Relaxed structures: Fd-3m HfMo2(110) on Fm-3m MgO(100)

2 cells of HfMo2(110) on 9 of MgO(100), with [1-12] along [011]; the film is strained by +2.0% and −3.8% in the plane and +1.1% along its normal. The learned potential PET-MAD placed the film on the substrate, for up to three pairs of terminations. DFT then relaxed up to 6 Å on each side of the interface, with the rest of the substrate held and the rest of the film rigid, and the same atoms of each slab alone.

The interface (20 Hf, 81 Mg, 40 Mo and 81 O atoms), relaxed in r2SCAN+rVV10:
222
Lattice="-8.8772 0 0 -2.9591 -8.8772 0 0 0 44.8" pbc="T T F"
O -10.359 -7.398 6.894
O -7.4 -7.398 6.894
O -4.441 -7.398 6.894
Mg -8.88 -5.918 6.91
Mg -5.921 -5.918 6.91
Mg -2.962 -5.918 6.91
O -7.4 -4.439 6.894
O -4.441 -4.439 6.894
O -1.482 -4.439 6.894
Mg -8.88 -2.959 6.91
Mg -5.921 -2.959 6.91
Mg -2.962 -2.959 6.91
O -7.4 -1.48 6.894
O -4.441 -1.48 6.894
O -1.482 -1.48 6.894
Mg -5.921 0 6.91
Mg -2.962 0 6.91
Mg -0.003 0 6.91
Mg -10.359 -7.398 8.998
Mg -7.4 -7.398 8.998
Mg -4.441 -7.398 8.998
O -8.88 -5.919 9.017
O -5.921 -5.919 9.017
O -2.962 -5.919 9.017
Mg -7.4 -4.439 8.998
Mg -4.441 -4.439 8.998
Mg -1.482 -4.439 8.998
O -8.88 -2.96 9.017
O -5.921 -2.96 9.017
O -2.962 -2.96 9.017
Mg -7.4 -1.48 8.998
Mg -4.441 -1.48 8.998
Mg -1.482 -1.48 8.998
O -5.921 -0.001 9.017
O -2.962 -0.001 9.017
O -0.003 -0.001 9.017
O -10.358 -7.398 11.11
O -7.4 -7.398 11.11
O -4.44 -7.398 11.11
Mg -8.879 -5.918 11.093
Mg -5.92 -5.918 11.093
Mg -2.961 -5.918 11.093
O -7.4 -4.439 11.11
O -4.44 -4.439 11.11
O -1.481 -4.439 11.11
Mg -8.879 -2.959 11.093
Mg -5.92 -2.959 11.093
Mg -2.961 -2.959 11.093
O -7.4 -1.48 11.11
O -4.44 -1.48 11.11
O -1.481 -1.48 11.11
Mg -5.92 0 11.093
Mg -2.961 0 11.093
Mg -0.002 0 11.093
Mg -10.357 -7.398 13.193
Mg -7.398 -7.398 13.193
Mg -4.439 -7.398 13.193
O -8.877 -5.918 13.193
O -5.918 -5.918 13.193
O -2.959 -5.918 13.193
Mg -7.398 -4.439 13.193
Mg -4.439 -4.439 13.193
Mg -1.48 -4.439 13.193
O -8.877 -2.959 13.193
O -5.918 -2.959 13.193
O -2.959 -2.959 13.193
Mg -7.398 -1.48 13.193
Mg -4.439 -1.48 13.193
Mg -1.48 -1.48 13.193
O -5.918 0 13.193
O -2.959 0 13.193
O 0 0 13.193
O -10.357 -7.398 15.285
O -7.398 -7.398 15.285
O -4.439 -7.398 15.285
Mg -8.877 -5.918 15.285
Mg -5.918 -5.918 15.285
Mg -2.959 -5.918 15.285
O -7.398 -4.439 15.285
O -4.439 -4.439 15.285
O -1.48 -4.439 15.285
Mg -8.877 -2.959 15.285
Mg -5.918 -2.959 15.285
Mg -2.959 -2.959 15.285
O -7.398 -1.48 15.285
O -4.439 -1.48 15.285
O -1.48 -1.48 15.285
Mg -5.918 0 15.285
Mg -2.959 0 15.285
Mg 0 0 15.285
Mg -10.357 -7.398 17.377
Mg -7.398 -7.398 17.377
Mg -4.439 -7.398 17.377
O -8.877 -5.918 17.377
O -5.918 -5.918 17.377
O -2.959 -5.918 17.377
Mg -7.398 -4.439 17.377
Mg -4.439 -4.439 17.377
Mg -1.48 -4.439 17.377
O -8.877 -2.959 17.377
O -5.918 -2.959 17.377
O -2.959 -2.959 17.377
Mg -7.398 -1.48 17.377
Mg -4.439 -1.48 17.377
Mg -1.48 -1.48 17.377
O -5.918 0 17.377
O -2.959 0 17.377
O 0 0 17.377
Mg -11.83 -8.861 19.478
Mg -8.876 -8.867 19.483
Mg -5.923 -8.872 19.485
O -10.349 -7.393 19.488
O -7.404 -7.403 19.488
O -4.438 -7.398 19.487
Mg -8.877 -5.929 19.483
Mg -5.923 -5.935 19.478
Mg -2.953 -5.924 19.485
O -4.437 -4.45 19.473
O -10.357 -4.447 19.477
O -7.398 -4.45 19.471
Mg -8.879 -2.961 19.468
Mg -5.916 -2.958 19.468
Mg -2.958 -2.959 19.472
O -7.396 -1.469 19.471
O -4.437 -1.472 19.477
O -1.48 -1.468 19.473
Mg -7.406 -4.452 21.545
Mg -4.447 -4.447 21.545
O -8.891 -2.977 21.528
O -5.902 -2.942 21.528
Mg -7.387 -1.467 21.545
Mg -1.469 -1.472 21.545
O -8.864 -8.862 21.641
O -11.818 -8.83 21.574
Mg -10.337 -7.373 21.633
Mg -7.415 -7.424 21.633
Mg -4.437 -7.398 21.599
O -5.934 -5.967 21.575
O -8.888 -5.934 21.641
O -2.933 -5.91 21.626
Mg -10.343 -4.45 21.57
O -2.958 -2.96 21.553
Mg -4.45 -1.47 21.57
O -2.983 -0.009 21.626
O -7.396 -4.441 23.537
O -4.469 -4.418 23.544
O -7.397 -1.478 23.536
O -1.447 -1.502 23.543
Mg -5.965 -3.025 23.626
Mg -2.958 -2.96 23.581
Mg -8.828 -2.894 23.626
O -4.437 -7.399 23.713
Mg -5.91 -5.918 23.661
Mg -0.005 -0.002 23.66
Mg -3.055 -5.808 23.817
Mg -2.859 -0.112 23.816
O -7.405 -7.506 23.929
O -10.345 -7.291 23.929
Mg -8.8 -5.804 23.901
O -1.487 -4.343 23.909
O -4.429 -1.577 23.909
Mg -5.992 -0.116 23.902
Mo -4.435 -7.401 26.027
Hf -7.258 -7.643 26.124
Hf -10.49 -7.156 26.124
Hf -1.526 -3.76 26.117
Hf -4.388 -2.16 26.118
Mo -5.822 -4.835 26.264
Mo -7.397 -2.965 26.273
Mo -8.963 -1.086 26.265
Mo -8.167 -5.202 27.383
Mo -3.713 -5.222 27.354
Mo -6.624 -0.721 27.382
Mo -2.199 -0.702 27.354
Hf -2.972 -8.034 28.789
Mo -8.874 -7.399 28.773
Hf -5.898 -6.766 28.788
Mo -10.378 -5.231 28.761
Hf -5.891 -3.481 28.796
Mo -2.956 -2.961 28.768
Hf -8.897 -2.441 28.796
Mo -4.412 -0.691 28.76
Mo -8.142 -5.189 30.144
Mo -3.675 -5.171 30.14
Mo -2.236 -0.752 30.141
Mo -6.646 -0.734 30.144
Hf -7.393 -7.955 31.476
Mo -4.436 -7.401 31.476
Hf -10.354 -6.844 31.477
Mo -5.914 -5.18 31.477
Hf -1.474 -3.516 31.476
Mo -7.395 -2.962 31.476
Hf -4.436 -2.406 31.477
Mo -8.873 -0.742 31.477
Mo -8.134 -5.18 32.823
Mo -3.695 -5.181 32.823
Mo -6.654 -0.742 32.823
Mo -2.216 -0.742 32.823
Mo -8.872 -7.401 34.135
Mo -10.351 -5.181 34.138
Mo -2.954 -2.962 34.135
Mo -4.433 -0.742 34.138
Hf -2.955 -7.95 34.165
Hf -5.911 -6.843 34.166
Hf -5.914 -3.511 34.165
Hf -8.87 -2.404 34.166
Mo -8.155 -5.194 35.484
Mo -3.668 -5.168 35.488
Mo -2.237 -0.755 35.484
Mo -6.627 -0.73 35.488
Hf -7.392 -7.947 36.788
Hf -10.348 -6.846 36.788
Hf -1.474 -3.509 36.788
Hf -4.429 -2.408 36.788
Mo -4.43 -7.4 36.861
Mo -5.911 -5.182 36.859
Mo -7.389 -2.962 36.861
Mo -8.87 -0.744 36.859
Mo -8.185 -5.212 37.966
Mo -3.629 -5.159 37.967
Mo -2.267 -0.774 37.966
Mo -6.588 -0.72 37.967

The strained slab of Fd-3m HfMo2(110) alone (20 Hf and 40 Mo atoms), relaxed in r2SCAN+rVV10:
60
Lattice="-8.8772 0 0 -2.9591 -8.8772 0 0 0 25.6" pbc="T T F"
Mo -5.921 -5.16 6.891
Mo -8.876 -0.745 6.889
Hf -7.357 -7.915 7.006
Mo -4.423 -7.401 6.966
Hf -10.379 -6.895 7.001
Hf -1.44 -3.481 7.003
Mo -7.388 -2.96 6.956
Hf -4.462 -2.452 6.999
Mo -8.115 -5.173 8.149
Mo -3.717 -5.204 8.14
Mo -6.67 -0.762 8.145
Mo -2.192 -0.733 8.147
Hf -2.96 -7.988 9.525
Mo -8.871 -7.407 9.516
Hf -5.907 -6.822 9.524
Mo -10.352 -5.188 9.502
Hf -5.92 -3.547 9.524
Mo -2.954 -2.969 9.513
Hf -8.866 -2.386 9.522
Mo -4.431 -0.748 9.503
Mo -8.143 -5.191 10.899
Mo -3.683 -5.18 10.896
Mo -2.225 -0.754 10.898
Mo -6.642 -0.742 10.897
Hf -7.391 -7.96 12.222
Mo -4.435 -7.405 12.222
Hf -10.353 -6.849 12.223
Mo -5.913 -5.185 12.223
Hf -1.473 -3.521 12.222
Mo -7.394 -2.967 12.222
Hf -4.435 -2.41 12.223
Mo -8.872 -0.747 12.223
Mo -8.133 -5.185 13.569
Mo -3.693 -5.186 13.569
Mo -6.653 -0.747 13.569
Mo -2.215 -0.747 13.569
Hf -2.954 -7.954 14.912
Mo -8.871 -7.406 14.882
Hf -5.91 -6.847 14.912
Mo -10.35 -5.185 14.885
Hf -5.913 -3.516 14.912
Mo -2.953 -2.967 14.882
Hf -8.869 -2.409 14.912
Mo -4.431 -0.747 14.885
Mo -8.154 -5.199 16.23
Mo -3.667 -5.173 16.234
Mo -2.236 -0.76 16.23
Mo -6.626 -0.734 16.234
Hf -7.391 -7.952 17.534
Hf -10.346 -6.851 17.534
Hf -1.473 -3.514 17.534
Hf -4.428 -2.413 17.534
Mo -4.429 -7.405 17.607
Mo -5.91 -5.187 17.605
Mo -7.388 -2.966 17.607
Mo -8.869 -0.748 17.605
Mo -8.184 -5.217 18.713
Mo -3.628 -5.164 18.713
Mo -2.266 -0.778 18.713
Mo -6.587 -0.725 18.713

The interface (20 Hf, 81 Mg, 40 Mo and 81 O atoms), relaxed in r2SCAN+rVV10:
222
Lattice="-8.8772 0 0 -2.9591 -8.8772 0 0 0 44.8" pbc="T T F"
O -10.359 -7.398 6.954
O -7.4 -7.398 6.954
O -4.441 -7.398 6.954
Mg -8.88 -5.918 6.97
Mg -5.921 -5.918 6.97
Mg -2.962 -5.918 6.97
O -7.4 -4.439 6.954
O -4.441 -4.439 6.954
O -1.482 -4.439 6.954
Mg -8.88 -2.959 6.97
Mg -5.921 -2.959 6.97
Mg -2.962 -2.959 6.97
O -7.4 -1.48 6.954
O -4.441 -1.48 6.954
O -1.482 -1.48 6.954
Mg -5.921 0 6.97
Mg -2.962 0 6.97
Mg -0.003 0 6.97
Mg -10.359 -7.398 9.058
Mg -7.4 -7.398 9.058
Mg -4.441 -7.398 9.058
O -8.88 -5.919 9.077
O -5.921 -5.919 9.077
O -2.962 -5.919 9.077
Mg -7.4 -4.439 9.058
Mg -4.441 -4.439 9.058
Mg -1.482 -4.439 9.058
O -8.88 -2.96 9.077
O -5.921 -2.96 9.077
O -2.962 -2.96 9.077
Mg -7.4 -1.48 9.058
Mg -4.441 -1.48 9.058
Mg -1.482 -1.48 9.058
O -5.921 -0.001 9.077
O -2.962 -0.001 9.077
O -0.003 -0.001 9.077
O -10.358 -7.398 11.17
O -7.4 -7.398 11.17
O -4.44 -7.398 11.17
Mg -8.879 -5.918 11.152
Mg -5.92 -5.918 11.152
Mg -2.961 -5.918 11.152
O -7.4 -4.439 11.17
O -4.44 -4.439 11.17
O -1.481 -4.439 11.17
Mg -8.879 -2.959 11.152
Mg -5.92 -2.959 11.152
Mg -2.961 -2.959 11.152
O -7.4 -1.48 11.17
O -4.44 -1.48 11.17
O -1.481 -1.48 11.17
Mg -5.92 0 11.152
Mg -2.961 0 11.152
Mg -0.002 0 11.152
Mg -10.357 -7.398 13.253
Mg -7.398 -7.398 13.253
Mg -4.439 -7.398 13.253
O -8.877 -5.918 13.253
O -5.918 -5.918 13.253
O -2.959 -5.918 13.253
Mg -7.398 -4.439 13.253
Mg -4.439 -4.439 13.253
Mg -1.48 -4.439 13.253
O -8.877 -2.959 13.253
O -5.918 -2.959 13.253
O -2.959 -2.959 13.253
Mg -7.398 -1.48 13.253
Mg -4.439 -1.48 13.253
Mg -1.48 -1.48 13.253
O -5.918 0 13.253
O -2.959 0 13.253
O 0 0 13.253
O -10.357 -7.398 15.345
O -7.398 -7.398 15.345
O -4.439 -7.398 15.345
Mg -8.877 -5.918 15.345
Mg -5.918 -5.918 15.345
Mg -2.959 -5.918 15.345
O -7.398 -4.439 15.345
O -4.439 -4.439 15.345
O -1.48 -4.439 15.345
Mg -8.877 -2.959 15.345
Mg -5.918 -2.959 15.345
Mg -2.959 -2.959 15.345
O -7.398 -1.48 15.345
O -4.439 -1.48 15.345
O -1.48 -1.48 15.345
Mg -5.918 0 15.345
Mg -2.959 0 15.345
Mg 0 0 15.345
Mg -10.357 -7.398 17.437
Mg -7.398 -7.398 17.437
Mg -4.439 -7.398 17.437
O -8.877 -5.918 17.437
O -5.918 -5.918 17.437
O -2.959 -5.918 17.437
Mg -7.398 -4.439 17.437
Mg -4.439 -4.439 17.437
Mg -1.48 -4.439 17.437
O -8.877 -2.959 17.437
O -5.918 -2.959 17.437
O -2.959 -2.959 17.437
Mg -7.398 -1.48 17.437
Mg -4.439 -1.48 17.437
Mg -1.48 -1.48 17.437
O -5.918 0 17.437
O -2.959 0 17.437
O 0 0 17.437
Mg -5.914 -8.874 19.544
O -10.36 -7.41 19.537
O -7.394 -7.407 19.54
O -4.438 -7.41 19.544
Mg -8.876 -5.925 19.534
Mg -5.919 -5.929 19.538
Mg -2.959 -5.93 19.532
O -10.354 -4.435 19.525
O -7.397 -4.439 19.532
O -4.441 -4.442 19.525
Mg -5.919 -2.953 19.534
Mg -8.876 -2.948 19.538
Mg -2.959 -2.947 19.532
O -7.401 -1.47 19.54
O -4.435 -1.467 19.537
O -1.48 -1.467 19.544
Mg -5.918 0 19.541
Mg -0.003 -0.004 19.544
Mg -10.359 -7.413 21.644
Mg -7.4 -7.398 21.648
O -5.919 -5.955 21.645
O -8.866 -5.927 21.606
O -2.966 -5.941 21.602
Mg -4.435 -4.454 21.587
Mg -7.397 -4.439 21.616
Mg -1.482 -4.424 21.587
O -5.928 -2.95 21.605
O -8.875 -2.922 21.645
O -2.951 -2.936 21.602
Mg -7.394 -1.479 21.648
Mg -4.436 -1.465 21.644
O -5.902 -8.851 21.72
Mg -4.431 -7.406 21.667
Mg -1.486 -1.472 21.667
O -5.918 0 21.665
O -0.015 -0.026 21.72
O -4.425 -4.466 23.595
O -7.397 -4.439 23.641
O -1.491 -4.411 23.595
O -10.35 -7.392 23.665
Mg -8.966 -5.848 23.689
Mg -2.881 -5.843 23.708
Mg -5.827 -3.029 23.687
Mg -3.036 -3.034 23.708
O -4.444 -1.486 23.664
Mg -5.913 -5.82 23.766
Mg -8.881 -3.058 23.765
Mg -11.768 -8.858 23.921
O -4.41 -7.36 23.925
O -7.421 -7.334 23.913
O -7.372 -1.544 23.912
O -1.506 -1.518 23.925
Mg -5.917 0 23.86
Mg -3.026 -0.021 23.921
Mo -4.107 -6.978 26.02
Mo -7.723 -6.877 26.017
Mo -7.065 -2.004 26.016
Mo -1.806 -1.902 26.02
Mo -10.399 -6.653 27.112
Mo -2.954 -4.443 27.137
Mo -4.384 -2.23 27.112
Mo -5.914 -0.003 27.211
Hf -5.895 -5.001 27.253
Hf -8.89 -3.882 27.253
Hf -5.919 -8.377 27.408
Hf -8.867 -0.506 27.408
Mo -8.149 -6.655 28.573
Mo -3.695 -6.654 28.587
Mo -6.636 -2.229 28.572
Mo -2.212 -2.229 28.588
Hf -10.346 -8.308 29.925
Mo -5.918 -6.659 29.947
Hf -10.352 -4.993 29.882
Mo -7.392 -4.441 29.915
Hf -4.432 -3.891 29.882
Mo -8.866 -2.224 29.947
Hf -4.438 -0.576 29.925
Mo -1.474 -0.003 29.99
Mo -8.132 -6.661 31.265
Mo -3.693 -6.661 31.265
Mo -6.652 -2.223 31.265
Mo -2.214 -2.222 31.265
Hf -5.913 -8.325 32.612
Mo -10.351 -6.661 32.611
Hf -5.911 -4.997 32.611
Mo -2.954 -4.443 32.611
Hf -8.872 -3.886 32.612
Mo -4.432 -2.222 32.611
Hf -8.87 -0.558 32.611
Mo -5.913 -0.004 32.611
Mo -3.707 -6.674 33.93
Mo -8.117 -6.649 33.93
Mo -6.666 -2.235 33.93
Mo -2.199 -2.211 33.93
Hf -10.329 -8.288 35.269
Mo -5.913 -6.663 35.311
Hf -10.372 -5.028 35.268
Mo -7.391 -4.445 35.307
Hf -4.411 -3.849 35.269
Mo -8.872 -2.225 35.311
Hf -4.454 -0.589 35.268
Mo -1.473 -0.007 35.307
Mo -3.654 -6.687 36.698
Mo -8.167 -6.639 36.701
Mo -6.613 -2.248 36.698
Mo -2.249 -2.201 36.701
Hf -5.974 -8.357 37.8
Hf -5.847 -4.97 37.8
Mo -2.951 -4.444 37.78
Hf -8.933 -3.918 37.8
Hf -8.806 -0.532 37.8
Mo -5.91 -0.005 37.78
Mo -10.354 -6.656 37.948
Mo -4.436 -2.218 37.948

The strained slab of Fd-3m HfMo2(110) alone (20 Hf and 40 Mo atoms), relaxed in r2SCAN+rVV10:
60
Lattice="-8.8772 0 0 -2.9591 -8.8772 0 0 0 25.6" pbc="T T F"
Mo -3.813 -6.708 6.881
Mo -8.007 -6.624 6.881
Mo -6.772 -2.27 6.881
Mo -2.089 -2.186 6.881
Mo -2.951 -4.445 7.937
Mo -5.911 -0.007 7.937
Mo -10.35 -6.665 7.958
Mo -4.431 -2.226 7.958
Hf -5.914 -8.337 8.075
Hf -5.907 -4.992 8.075
Hf -8.873 -3.899 8.075
Hf -8.866 -0.553 8.075
Mo -8.127 -6.664 9.342
Mo -3.695 -6.665 9.341
Mo -6.654 -2.226 9.341
Mo -2.209 -2.226 9.342
Hf -10.345 -8.323 10.672
Mo -5.911 -6.664 10.71
Hf -10.354 -5.006 10.672
Mo -7.39 -4.445 10.718
Hf -4.427 -3.884 10.672
Mo -8.87 -2.226 10.71
Hf -4.436 -0.567 10.672
Mo -1.472 -0.006 10.718
Mo -8.13 -6.664 12.03
Mo -3.691 -6.665 12.029
Mo -6.65 -2.226 12.029
Mo -2.212 -2.226 12.03
Hf -5.912 -8.328 13.376
Mo -10.349 -6.664 13.376
Hf -5.909 -5 13.375
Mo -2.953 -4.446 13.375
Hf -8.871 -3.89 13.376
Mo -4.431 -2.226 13.376
Hf -8.868 -0.562 13.375
Mo -5.912 -0.007 13.375
Mo -8.116 -6.652 14.694
Mo -3.705 -6.677 14.694
Mo -6.664 -2.238 14.694
Mo -2.197 -2.214 14.694
Hf -10.328 -8.291 16.033
Hf -10.371 -5.031 16.032
Hf -4.41 -3.853 16.033
Hf -4.452 -0.593 16.032
Mo -5.911 -6.667 16.075
Mo -7.389 -4.449 16.072
Mo -8.87 -2.228 16.075
Mo -1.471 -0.01 16.072
Mo -3.653 -6.69 17.462
Mo -8.166 -6.642 17.465
Mo -6.612 -2.251 17.462
Mo -2.247 -2.204 17.465
Mo -2.95 -4.447 18.544
Mo -5.909 -0.008 18.544
Hf -5.972 -8.36 18.564
Hf -5.846 -4.973 18.565
Hf -8.931 -3.921 18.564
Hf -8.805 -0.535 18.565
Mo -10.353 -6.66 18.712
Mo -4.435 -2.221 18.712

The interface (20 Hf, 81 Mg, 40 Mo and 81 O atoms), relaxed in r2SCAN+rVV10:
222
Lattice="-8.8772 0 0 -2.9591 -8.8772 0 0 0 44.8" pbc="T T F"
O -10.359 -7.398 6.583
O -7.4 -7.398 6.583
O -4.441 -7.398 6.583
Mg -8.88 -5.918 6.599
Mg -5.921 -5.918 6.599
Mg -2.962 -5.918 6.599
O -7.4 -4.439 6.583
O -4.441 -4.439 6.583
O -1.482 -4.439 6.583
Mg -8.88 -2.959 6.599
Mg -5.921 -2.959 6.599
Mg -2.962 -2.959 6.599
O -7.4 -1.48 6.583
O -4.441 -1.48 6.583
O -1.482 -1.48 6.583
Mg -5.921 0 6.599
Mg -2.962 0 6.599
Mg -0.003 0 6.599
Mg -10.359 -7.398 8.687
Mg -7.4 -7.398 8.687
Mg -4.441 -7.398 8.687
O -8.88 -5.919 8.706
O -5.921 -5.919 8.706
O -2.962 -5.919 8.706
Mg -7.4 -4.439 8.687
Mg -4.441 -4.439 8.687
Mg -1.482 -4.439 8.687
O -8.88 -2.96 8.706
O -5.921 -2.96 8.706
O -2.962 -2.96 8.706
Mg -7.4 -1.48 8.687
Mg -4.441 -1.48 8.687
Mg -1.482 -1.48 8.687
O -5.921 -0.001 8.706
O -2.962 -0.001 8.706
O -0.003 -0.001 8.706
O -10.358 -7.398 10.799
O -7.4 -7.398 10.799
O -4.44 -7.398 10.799
Mg -8.879 -5.918 10.782
Mg -5.92 -5.918 10.782
Mg -2.961 -5.918 10.782
O -7.4 -4.439 10.799
O -4.44 -4.439 10.799
O -1.481 -4.439 10.799
Mg -8.879 -2.959 10.782
Mg -5.92 -2.959 10.782
Mg -2.961 -2.959 10.782
O -7.4 -1.48 10.799
O -4.44 -1.48 10.799
O -1.481 -1.48 10.799
Mg -5.92 0 10.782
Mg -2.961 0 10.782
Mg -0.002 0 10.782
Mg -10.357 -7.398 12.882
Mg -7.398 -7.398 12.882
Mg -4.439 -7.398 12.882
O -8.877 -5.918 12.882
O -5.918 -5.918 12.882
O -2.959 -5.918 12.882
Mg -7.398 -4.439 12.882
Mg -4.439 -4.439 12.882
Mg -1.48 -4.439 12.882
O -8.877 -2.959 12.882
O -5.918 -2.959 12.882
O -2.959 -2.959 12.882
Mg -7.398 -1.48 12.882
Mg -4.439 -1.48 12.882
Mg -1.48 -1.48 12.882
O -5.918 0 12.882
O -2.959 0 12.882
O 0 0 12.882
O -10.357 -7.398 14.974
O -7.398 -7.398 14.974
O -4.439 -7.398 14.974
Mg -8.877 -5.918 14.974
Mg -5.918 -5.918 14.974
Mg -2.959 -5.918 14.974
O -7.398 -4.439 14.974
O -4.439 -4.439 14.974
O -1.48 -4.439 14.974
Mg -8.877 -2.959 14.974
Mg -5.918 -2.959 14.974
Mg -2.959 -2.959 14.974
O -7.398 -1.48 14.974
O -4.439 -1.48 14.974
O -1.48 -1.48 14.974
Mg -5.918 0 14.974
Mg -2.959 0 14.974
Mg 0 0 14.974
Mg -10.357 -7.398 17.067
Mg -7.398 -7.398 17.067
Mg -4.439 -7.398 17.067
O -8.877 -5.918 17.067
O -5.918 -5.918 17.067
O -2.959 -5.918 17.067
Mg -7.398 -4.439 17.067
Mg -4.439 -4.439 17.067
Mg -1.48 -4.439 17.067
O -8.877 -2.959 17.067
O -5.918 -2.959 17.067
O -2.959 -2.959 17.067
Mg -7.398 -1.48 17.067
Mg -4.439 -1.48 17.067
Mg -1.48 -1.48 17.067
O -5.918 0 17.067
O -2.959 0 17.067
O 0 0 17.067
O -10.357 -7.398 19.163
O -7.399 -7.397 19.162
O -4.44 -7.398 19.165
Mg -8.881 -5.916 19.161
Mg -5.918 -5.919 19.168
Mg -2.959 -5.914 19.169
O -7.401 -4.438 19.168
O -4.441 -4.439 19.17
O -1.479 -4.433 19.167
Mg -8.877 -2.958 19.169
Mg -5.92 -2.962 19.169
Mg -2.963 -2.96 19.169
O -7.399 -1.484 19.168
O -4.442 -1.484 19.167
O -1.479 -1.481 19.165
Mg -8.875 -0.002 19.163
Mg -5.919 -0.004 19.168
Mg -2.964 -0.001 19.162
Mg -1.481 -1.474 21.245
O -8.876 -8.874 21.264
Mg -10.363 -7.404 21.255
Mg -7.413 -7.398 21.251
Mg -4.423 -7.391 21.258
O -8.875 -5.91 21.255
O -5.932 -5.924 21.277
O -2.953 -5.917 21.261
Mg -7.392 -4.438 21.259
Mg -4.445 -4.446 21.282
Mg -1.49 -4.429 21.273
O -8.881 -2.955 21.297
O -5.931 -2.98 21.283
O -2.954 -2.944 21.275
Mg -7.386 -1.482 21.28
Mg -4.461 -1.496 21.274
O -2.962 -0.007 21.25
O -0.006 -0.008 21.263
Mg -6.021 -8.819 23.272
O -4.416 -7.426 23.327
Mg -8.958 -5.985 23.292
O -4.449 -4.455 23.348
O -1.475 -4.411 23.347
O -7.4 -1.476 23.324
Mg -11.757 -8.804 23.367
O -10.349 -7.381 23.373
O -7.416 -7.403 23.362
Mg -5.831 -5.989 23.407
Mg -2.993 -3.018 23.39
Mg -8.876 -2.911 23.419
O -4.43 -1.497 23.372
Mg -2.963 -5.897 23.451
O -7.431 -4.495 23.452
Mg -5.884 -2.935 23.481
O -1.515 -1.428 23.455
Mg -5.932 -0.03 23.472
Mo -1.693 -0.917 25.446
Mo -7.614 -4.846 25.461
Hf -6.8 -7.719 26.598
Mo -3.939 -7.279 26.591
Mo -5.327 -4.991 26.586
Mo -8.352 -0.648 26.615
Hf -9.819 -6.687 26.664
Hf -9.829 -3.382 26.727
Mo -6.896 -2.76 26.681
Hf -3.914 -2.167 26.652
Mo -3.208 -5.083 27.809
Mo -6.142 -0.569 27.793
Mo -7.59 -5.045 28.039
Mo -1.704 -0.594 28.031
Hf -11.279 -7.816 29.25
Mo -8.352 -7.258 29.257
Hf -5.361 -6.679 29.259
Mo -9.853 -5.045 29.274
Hf -5.347 -3.361 29.25
Mo -2.428 -2.833 29.282
Hf -8.325 -2.242 29.296
Mo -3.932 -0.593 29.254
Mo -7.578 -5.033 30.635
Mo -3.145 -5.027 30.609
Mo -6.092 -0.575 30.61
Mo -1.669 -0.581 30.641
Hf -6.841 -7.802 31.962
Mo -3.884 -7.248 31.962
Hf -9.802 -6.691 31.963
Mo -5.362 -5.027 31.963
Hf -9.8 -3.363 31.962
Mo -6.843 -2.809 31.962
Hf -3.884 -2.253 31.963
Mo -8.322 -0.589 31.963
Mo -7.589 -5.036 33.298
Mo -3.141 -5.026 33.287
Mo -6.1 -0.588 33.287
Mo -1.671 -0.597 33.298
Mo -8.327 -7.272 34.633
Hf -5.344 -6.671 34.63
Mo -9.837 -5.035 34.638
Mo -2.409 -2.834 34.633
Hf -8.303 -2.232 34.63
Mo -3.919 -0.596 34.638
Hf -11.277 -7.812 34.656
Hf -5.359 -3.373 34.656
Mo -7.562 -5.045 35.924
Mo -1.644 -0.607 35.924
Mo -3.147 -5.016 36.094
Mo -6.106 -0.577 36.094
Hf -6.751 -7.759 37.242
Hf -9.757 -6.649 37.222
Hf -9.71 -3.321 37.242
Hf -3.839 -2.21 37.222
Mo -3.868 -7.201 37.267
Mo -5.248 -5.023 37.336
Mo -6.827 -2.762 37.267
Mo -8.207 -0.584 37.336
Mo -7.537 -5.045 38.343
Mo -1.619 -0.607 38.343

The strained slab of Fd-3m HfMo2(110) alone (20 Hf and 40 Mo atoms), relaxed in r2SCAN+rVV10:
60
Lattice="-8.8772 0 0 -2.9591 -8.8772 0 0 0 25.92" pbc="T T F"
Mo -7.663 -5.04 6.486
Mo -1.745 -0.602 6.486
Mo -3.956 -7.229 7.6
Mo -5.386 -5.041 7.567
Mo -6.915 -2.79 7.6
Mo -8.345 -0.603 7.567
Hf -6.86 -7.762 7.688
Hf -9.843 -6.663 7.67
Hf -9.819 -3.323 7.688
Hf -3.925 -2.224 7.67
Mo -3.249 -5.072 8.824
Mo -6.208 -0.634 8.824
Mo -7.651 -5.038 8.99
Mo -1.733 -0.599 8.99
Hf -11.328 -7.824 10.245
Hf -5.41 -3.385 10.245
Mo -8.391 -7.262 10.273
Hf -5.41 -6.686 10.268
Mo -9.893 -5.042 10.273
Mo -2.473 -2.824 10.273
Hf -8.37 -2.247 10.268
Mo -3.975 -0.603 10.273
Mo -7.631 -5.029 11.638
Mo -3.197 -5.033 11.613
Mo -6.157 -0.594 11.613
Mo -1.713 -0.591 11.638
Hf -6.904 -7.815 12.963
Mo -3.948 -7.26 12.963
Hf -9.866 -6.704 12.964
Mo -5.426 -5.04 12.964
Hf -9.863 -3.376 12.963
Mo -6.907 -2.822 12.963
Hf -3.948 -2.265 12.964
Mo -8.385 -0.601 12.964
Mo -7.653 -5.048 14.299
Mo -3.204 -5.039 14.288
Mo -6.163 -0.6 14.288
Mo -1.734 -0.61 14.299
Mo -8.39 -7.285 15.633
Hf -5.407 -6.683 15.631
Mo -9.9 -5.048 15.639
Mo -2.472 -2.846 15.633
Hf -8.367 -2.245 15.631
Mo -3.982 -0.609 15.639
Hf -11.341 -7.825 15.656
Hf -5.423 -3.386 15.656
Mo -7.625 -5.058 16.925
Mo -1.707 -0.619 16.925
Mo -3.211 -5.029 17.095
Mo -6.17 -0.59 17.095
Hf -6.814 -7.772 18.243
Hf -9.82 -6.662 18.223
Hf -9.773 -3.333 18.243
Hf -3.902 -2.223 18.223
Mo -3.931 -7.214 18.267
Mo -5.312 -5.036 18.337
Mo -6.89 -2.775 18.267
Mo -8.271 -0.597 18.337
Mo -7.6 -5.058 19.343
Mo -1.682 -0.619 19.343
